Relaxed crystal structures

Al(SeH)Se (Pm), relaxed in r2SCAN+D4:
{"group": "Pm", "cell": {"a": 5.416, "b": 6.087, "c": 5.394, "beta": 89.92}, "sites": [["Al", "2c", 0, 0.2499, 0], ["H", "1a", 0.0827, 0, 0.5522], ["H", "1b", 0.46, 0.5, 0.044], ["Se", "1a", 0.269, 0, 0.7623], ["Se", "1a", 0.7774, 0, 0.2477], ["Se", "1b", 0.2635, 0.5, 0.2446], ["Se", "1b", 0.7804, 0.5, 0.7512]]}

LiAlSe2 (Pna21), relaxed in r2SCAN+D4:
{"group": "Pna2_1", "cell": {"a": 6.829, "b": 8.237, "c": 6.534}, "sites": [["Al", "4a", 0.074, 0.1259, 0], ["Li", "4a", 0.4135, 0.122, 0.4967], ["Se", "4a", 0.4068, 0.136, 0.8856], ["Se", "4a", 0.0651, 0.1168, 0.3664]]}

LiAlTe2 (P3m1), relaxed in r2SCAN+D4:
{"group": "P3m1", "cell": {"a": 4.328, "c": 7.29}, "sites": [["Al", "1a", 0, 0, 0], ["Te", "1a", 0, 0, 0.3407], ["Li", "1b", "1/3", "2/3", 0.4436], ["Te", "1b", "1/3", "2/3", 0.8415]]}

LiAlTe2 (Pmc21), relaxed in r2SCAN+D4:
{"group": "Pmc2_1", "cell": {"a": 4.238, "b": 7.813, "c": 7.167}, "sites": [["Al", "2a", 0, 0.3452, 0], ["Li", "2b", 0.5, 0.832, 0.0033], ["Te", "2a", 0, 0.3449, 0.3665], ["Te", "2b", 0.5, 0.8285, 0.3864]]}

GaAlTe2 (R3m), relaxed in r2SCAN+D4:
{"group": "R3m", "cell": {"a": 4.077, "c": 25.866}, "sites": [["Al", "3a", 0, 0, 0], ["Ga", "3a", 0, 0, 0.0957], ["Te", "3a", 0, 0, 0.6183], ["Te", "3a", 0, 0, 0.8114]]}

GaAlTe2 (I4cm), relaxed in r2SCAN+D4:
{"group": "I4cm", "cell": {"a": 8.348, "c": 6.747}, "sites": [["Ga", "4a", 0, 0, 0], ["Al", "4b", 0.5, 0, 0.0686], ["Te", "8c", 0.1716, 0.6716, 0.3192]]}

AgAlTe2 (Pmc21), relaxed in r2SCAN:
{"group": "Pmc2_1", "cell": {"a": 4.294, "b": 7.816, "c": 7.325}, "sites": [["Al", "2a", 0, 0.3437, 0], ["Ag", "2b", 0.5, 0.8257, 0.0173], ["Te", "2a", 0, 0.3492, 0.3603], ["Te", "2b", 0.5, 0.8319, 0.3949]]}

AlHTe2 (Pm), relaxed in r2SCAN+D4:
{"group": "Pm", "cell": {"a": 5.862, "b": 6.505, "c": 5.843, "beta": 89.86}, "sites": [["Al", "2c", 0, 0.2499, 0], ["H", "1a", 0.0838, 0, 0.5503], ["H", "1b", 0.4643, 0.5, 0.0409], ["Te", "1a", 0.2822, 0, 0.7655], ["Te", "1a", 0.7607, 0, 0.2483], ["Te", "1b", 0.2641, 0.5, 0.255], ["Te", "1b", 0.785, 0.5, 0.7323]]}

Al(SH)S (Pm), relaxed in r2SCAN+D4:
{"group": "Pm", "cell": {"a": 5.179, "b": 5.858, "c": 5.155, "beta": 89.89}, "sites": [["Al", "2c", 0, 0.2499, 0], ["H", "1a", 0.0903, 0, 0.5563], ["H", "1b", 0.4546, 0.5, 0.0497], ["S", "1a", 0.2597, 0, 0.7641], ["S", "1a", 0.7899, 0, 0.2444], ["S", "1b", 0.2609, 0.5, 0.2353], ["S", "1b", 0.7829, 0.5, 0.7637]]}

Al(SeH)Se (Pma2), relaxed in r2SCAN+D4:
{"group": "Pma2", "cell": {"a": 6.11, "b": 5.587, "c": 5.162}, "sites": [["Al", "2a", 0, 0, 0], ["H", "2c", 0.25, 0.5609, 0.0826], ["Se", "2c", 0.25, 0.7643, 0.2759], ["Se", "2c", 0.25, 0.2435, 0.7743]]}

Al(SeH)Se (Pma2), relaxed in r2SCAN+D4:
{"group": "Pma2", "cell": {"a": 6.118, "b": 5.083, "c": 5.622}, "sites": [["Al", "2a", 0, 0, 0], ["H", "2c", 0.25, 0.0392, 0.4493], ["Se", "2c", 0.25, 0.2506, 0.2607], ["Se", "2c", 0.25, 0.742, 0.7834]]}

AgAlO2 (Pna21), relaxed in r2SCAN:
{"group": "Pna2_1", "cell": {"a": 5.394, "b": 6.969, "c": 5.417}, "sites": [["Al", "4a", 0.0644, 0.1246, 0], ["Ag", "4a", 0.0534, 0.6351, 1.0004], ["O", "4a", 0.0313, 0.0682, 0.3146], ["O", "4a", 0.1216, 0.6735, 0.4357]]}

AlI2Cl (Cmc21), relaxed in r2SCAN+D4:
{"group": "Cmc2_1", "cell": {"a": 14.401, "b": 7.335, "c": 6.091}, "sites": [["Al", "4a", 0, 0.16, 0.5], ["Cl", "4a", 0, 0.1328, 0.8748], ["I", "8b", 0.1503, 0.2938, 0.3952]]}

AlI2Br (Cmc21), relaxed in r2SCAN+D4:
{"group": "Cmc2_1", "cell": {"a": 13.89, "b": 7.225, "c": 6.455}, "sites": [["Al", "4a", 0, 0.1651, 0.5], ["Br", "4a", 0, 0.1546, 0.881], ["I", "8b", 0.1548, 0.3039, 0.3953]]}
